Relaxed structures from a DFT study of OH adsorbed on bare GaAs(110)

They can include metastable forms and reference structures, such as a clean host or a free molecule. Learned potentials proposed many of the starting structures, and made any amorphous part.

A slab (As30Ga30HO, net moment 1 μB), relaxed in r2SCAN+rVV10 with the first 24 atoms held:
62
Lattice="11.9803 0 0 0 11.2952 0 0 0 25" pbc="T T F"
As 1.997 1.584 5
As 5.99 1.583 5.001
As 9.984 1.584 5
As 1.997 7.231 5
As 5.99 7.231 5
As 9.984 7.231 5
Ga 0 0.397 5.671
Ga 3.993 0.396 5.671
Ga 7.987 0.396 5.671
Ga 0 6.044 5.671
Ga 3.993 6.044 5.671
Ga 7.987 6.044 5.671
Ga 1.996 2.787 7.159
Ga 5.99 2.787 7.159
Ga 9.984 2.787 7.159
As 0 4.211 7.239
As 3.993 4.21 7.239
As 7.987 4.21 7.239
Ga 1.997 8.434 7.158
Ga 5.99 8.434 7.159
Ga 9.984 8.434 7.158
As 0 9.858 7.238
As 3.994 9.858 7.238
As 7.987 9.858 7.238
As 1.994 1.43 9.229
As 5.987 1.412 9.203
As 9.987 1.429 9.233
Ga 0.004 5.635 9.238
Ga 3.985 5.644 9.238
Ga 7.986 5.648 9.235
As 1.993 7.083 9.233
As 5.986 7.08 9.235
As 9.991 7.073 9.227
Ga 0.004 11.285 9.242
Ga 3.98 11.29 9.241
Ga 7.995 11.292 9.228
Ga 5.975 2.808 11.233
As 0.011 4.193 11.225
As 3.971 4.203 11.232
As 7.981 4.211 11.234
As 7.997 9.825 11.2
As 0.013 9.867 11.249
As 3.997 9.909 11.236
Ga 1.998 2.735 11.33
Ga 9.983 2.792 11.299
Ga 2.022 8.442 11.309
Ga 5.954 8.446 11.303
Ga 10.009 8.422 11.296
Ga 0.007 0.406 12.833
Ga 8.101 0.351 12.771
Ga 0.007 6.035 12.78
Ga 3.97 6.048 12.792
Ga 7.985 6.061 12.79
As 5.922 1.289 13.143
Ga 3.72 11.275 13.281
As 1.956 1.622 13.507
As 9.993 1.609 13.483
As 1.985 7.24 13.47
As 5.975 7.231 13.455
As 9.99 7.228 13.457
H 4.438 9.504 14.66
O 3.78 10.206 14.728

A slab (As30Ga30HO, net moment 1 μB), relaxed in r2SCAN+rVV10 with the first 24 atoms held:
62
Lattice="11.9803 0 0 0 11.2952 0 0 0 25" pbc="T T F"
As 1.997 1.584 5
As 5.99 1.583 5.001
As 9.984 1.584 5
As 1.997 7.231 5
As 5.99 7.231 5
As 9.984 7.231 5
Ga 0 0.397 5.671
Ga 3.993 0.396 5.671
Ga 7.987 0.396 5.671
Ga 0 6.044 5.671
Ga 3.993 6.044 5.671
Ga 7.987 6.044 5.671
Ga 1.996 2.787 7.159
Ga 5.99 2.787 7.159
Ga 9.984 2.787 7.159
As 0 4.211 7.239
As 3.993 4.21 7.239
As 7.987 4.21 7.239
Ga 1.997 8.434 7.158
Ga 5.99 8.434 7.159
Ga 9.984 8.434 7.158
As 0 9.858 7.238
As 3.994 9.858 7.238
As 7.987 9.858 7.238
As 2 1.413 9.203
As 5.991 1.431 9.231
As 9.98 1.426 9.23
Ga 0.004 5.648 9.235
Ga 4 5.644 9.24
Ga 7.986 5.636 9.237
As 2.001 7.084 9.239
As 5.994 7.082 9.234
As 9.979 7.073 9.226
Ga 4.005 11.29 9.237
Ga 7.981 11.286 9.24
Ga 11.973 11.29 9.228
Ga 2.015 2.81 11.233
As 0.004 4.204 11.228
As 4.013 4.215 11.244
As 7.979 4.193 11.222
As 11.97 9.824 11.2
As 3.986 9.899 11.222
As 7.976 9.864 11.244
Ga 5.987 2.749 11.324
Ga 9.985 2.789 11.292
Ga 2.027 8.438 11.323
Ga 5.966 8.44 11.311
Ga 9.959 8.419 11.299
Ga 11.875 0.346 12.773
Ga 7.992 0.406 12.82
Ga 7.979 6.036 12.777
Ga 0.014 6.053 12.783
Ga 3.996 6.066 12.809
As 2.071 1.29 13.143
Ga 4.266 11.274 13.24
As 6.038 1.617 13.496
As 9.981 1.609 13.48
As 1.993 7.245 13.483
As 6.003 7.241 13.471
As 9.981 7.216 13.451
O 4.076 10.046 14.553
H 4.564 10.26 15.353

A slab (As30Ga30HO, net moment 1 μB), relaxed in r2SCAN+rVV10 with the first 24 atoms held:
62
Lattice="11.9803 0 0 0 11.2952 0 0 0 25" pbc="T T F"
As 1.997 1.584 5
As 5.99 1.583 5.001
As 9.984 1.584 5
As 1.997 7.231 5
As 5.99 7.231 5
As 9.984 7.231 5
Ga 0 0.397 5.671
Ga 3.993 0.396 5.671
Ga 7.987 0.396 5.671
Ga 0 6.044 5.671
Ga 3.993 6.044 5.671
Ga 7.987 6.044 5.671
Ga 1.996 2.787 7.159
Ga 5.99 2.787 7.159
Ga 9.984 2.787 7.159
As 0 4.211 7.239
As 3.993 4.21 7.239
As 7.987 4.21 7.239
Ga 1.997 8.434 7.158
Ga 5.99 8.434 7.159
Ga 9.984 8.434 7.158
As 0 9.858 7.238
As 3.994 9.858 7.238
As 7.987 9.858 7.238
As 1.994 1.406 9.219
As 5.998 1.422 9.205
As 9.986 1.427 9.245
Ga 3.955 5.669 9.208
Ga 8.029 5.658 9.208
As 5.993 7.043 9.196
As 10.003 7.093 9.236
Ga 4.002 11.292 9.249
Ga 8 11.284 9.241
Ga 11.97 11.28 9.238
Ga 0.001 5.613 9.276
As 1.979 7.11 9.253
Ga 5.987 2.877 11.176
As 3.955 4.222 11.17
As 8.029 4.211 11.169
Ga 6.02 8.4 11.231
As 11.966 9.85 11.237
As 7.958 9.901 11.242
Ga 2.012 2.729 11.301
As 11.965 4.134 11.286
Ga 9.945 8.455 11.309
As 4.042 9.879 11.261
Ga 9.951 2.686 11.388
Ga 2.01 8.461 11.351
Ga 3.971 6.023 12.759
Ga 8.019 6.008 12.759
Ga 11.977 6.029 12.79
Ga 11.862 0.346 12.868
Ga 4.738 0.095 13.071
Ga 7.714 0.254 13.073
As 2.142 1.171 13.225
As 6.063 2.029 13.406
As 5.999 7.163 13.39
As 1.997 7.213 13.48
As 9.981 7.223 13.458
As 9.867 1.477 13.567
O 6.196 10.464 14.028
H 6.216 9.489 14.073
